Relaxed surfaces of CdZnMo2N4 (P-3m1)

Miller indices refer to the conventional cell with roughly a = 3.0 Å, c = 11.0 Å. A slab's termination, or an adsorbate's site, needn't be the most stable one. Unless it was free, the lattice is the bulk crystal's, which may come from another functional.

A (0001) slab (2 Cd, 4 Mo, 8 N and 2 Zn atoms), relaxed in r2SCAN:
16
Lattice="2.9372 0 0 0 5.0875 0 0 0 25.8165" pbc="T T F"
Cd 0 0.086 7.371
N 1.469 4.287 9.038
N 0 1.657 9.093
Mo 0 3.377 10.197
Mo 1.469 0.857 10.264
N 1.469 4.216 11.51
N 0 1.713 11.554
Zn 1.469 2.556 12.912
Zn 0 5.075 12.905
N 1.469 0.831 14.262
N 0 3.415 14.306
Mo 0 1.687 15.552
Mo 1.469 4.254 15.62
N 1.469 0.887 16.723
N 0 3.344 16.778
Cd 1.469 2.458 18.445
